Relaxed structures: P63/mmc Re(0001) on P3221 SiO2(01-11)

5 cells of Re(0001) on 1 of SiO2(01-11), with [1-100] along [2-1-10]; the film is strained by +2.3% and −0.5% in the plane and −0.5% along its normal. The learned potential PET-MAD placed the film on the substrate, for up to three pairs of terminations. DFT then relaxed up to 6 Å on each side of the interface, with the rest of the substrate held and the rest of the film rigid, and the same atoms of each slab alone.

The interface (O36Re30Si18), relaxed in r2SCAN+rVV10:
84
Lattice="4.874 0 0 2.437 6.8404 0 0 0 44.8" pbc="T T F"
O 3.545 5.478 6.723
O 1.808 3.472 7.522
Si 2.731 4.816 7.837
O 4.761 1.616 7.987
Si 1.31 2.265 8.407
O 2.303 0.99 8.536
O 6.52 5.864 8.626
Si 3.807 0.562 8.693
O 3.58 4.306 9.195
O 1.1 2.708 9.968
O 4.152 0.84 10.638
Si 3.594 4.703 10.726
O 4.586 5.973 11.01
Si 5.047 2.236 11.16
O 2.179 5.136 11.361
O 4.017 3.386 11.589
Si 6.034 6.329 11.58
O 1.107 1.922 12.416
O 5.981 6.646 13.156
Si 1.132 2.183 14.011
O 4.112 5.115 14.16
O 2.092 3.445 14.332
Si 5.047 6.402 14.447
O 4.529 2.519 14.562
O 1.675 0.849 14.734
Si 3.569 3.78 14.882
O 5.981 6.158 15.737
O 3.544 4.042 16.478
Si 6.006 6.419 17.333
O 1.675 2.51 17.481
O 4.529 0.84 17.653
Si 2.61 3.797 17.768
O 4.529 6.755 17.883
O 6.549 5.085 18.056
Si 1.132 1.176 18.204
O 3.544 3.553 19.059
O 1.107 1.437 19.799
Si 3.562 3.837 20.651
O 6.575 6.774 20.819
O 4.518 5.116 20.909
Si 5.062 1.228 21.113
O 2.077 4.173 21.18
O 4.116 2.509 21.365
Si 5.989 5.434 21.492
O 1.113 1.035 22.428
O 5.882 5.678 23.082
O 3.912 4.065 23.883
Si 1.064 1.223 24.043
Si 4.864 5.317 24.277
O 4.418 1.503 24.535
O 2.002 2.44 24.551
O 4.028 6.663 24.696
Si 3.548 2.866 25.002
O 5.692 4.884 25.582
Re 4.381 3.914 27.131
Re 4.339 1.227 27.304
Re 1.937 2.589 27.297
Re 1.909 5.358 27.251
Re 4.26 6.705 27.317
Re 5.165 2.618 29.34
Re 2.764 3.969 29.326
Re 5.195 5.354 29.333
Re 2.729 1.238 29.37
Re 2.733 6.709 29.395
Re 4.33 1.244 31.664
Re 1.889 2.612 31.653
Re 4.328 3.976 31.665
Re 6.766 5.336 31.654
Re 4.331 6.711 31.663
Re 2.718 1.239 33.812
Re 5.155 2.607 33.812
Re 2.718 3.975 33.812
Re 5.155 5.343 33.812
Re 2.718 6.711 33.812
Re 4.328 1.242 36.065
Re 1.891 2.61 36.065
Re 4.328 3.978 36.065
Re 6.765 5.346 36.065
Re 4.328 6.714 36.065
Re 2.719 1.243 38.163
Re 5.156 2.611 38.163
Re 2.719 3.979 38.163
Re 5.156 5.347 38.163
Re 2.719 6.715 38.163

The strained slab of P63/mmc Re(0001) alone (Re30), relaxed in r2SCAN+rVV10:
30
Lattice="4.874 0 0 2.437 6.8404 0 0 0 24" pbc="T T F"
Re 4.376 1.302 6.556
Re 1.939 2.671 6.556
Re 4.376 4.039 6.556
Re 1.939 5.407 6.556
Re 4.376 6.775 6.556
Re 2.759 1.299 8.637
Re 5.196 2.667 8.637
Re 2.759 4.035 8.637
Re 5.196 5.403 8.637
Re 2.759 6.771 8.637
Re 4.361 1.32 10.938
Re 1.924 2.688 10.938
Re 4.361 4.056 10.938
Re 6.798 5.424 10.938
Re 4.361 6.792 10.938
Re 2.742 1.312 13.097
Re 5.179 2.68 13.097
Re 2.742 4.048 13.097
Re 5.179 5.416 13.097
Re 2.742 6.784 13.097
Re 4.352 1.315 15.35
Re 1.915 2.683 15.35
Re 4.352 4.051 15.35
Re 6.789 5.419 15.35
Re 4.352 6.787 15.35
Re 2.743 1.316 17.448
Re 5.18 2.684 17.448
Re 2.743 4.052 17.448
Re 5.18 5.42 17.448
Re 2.743 6.788 17.448
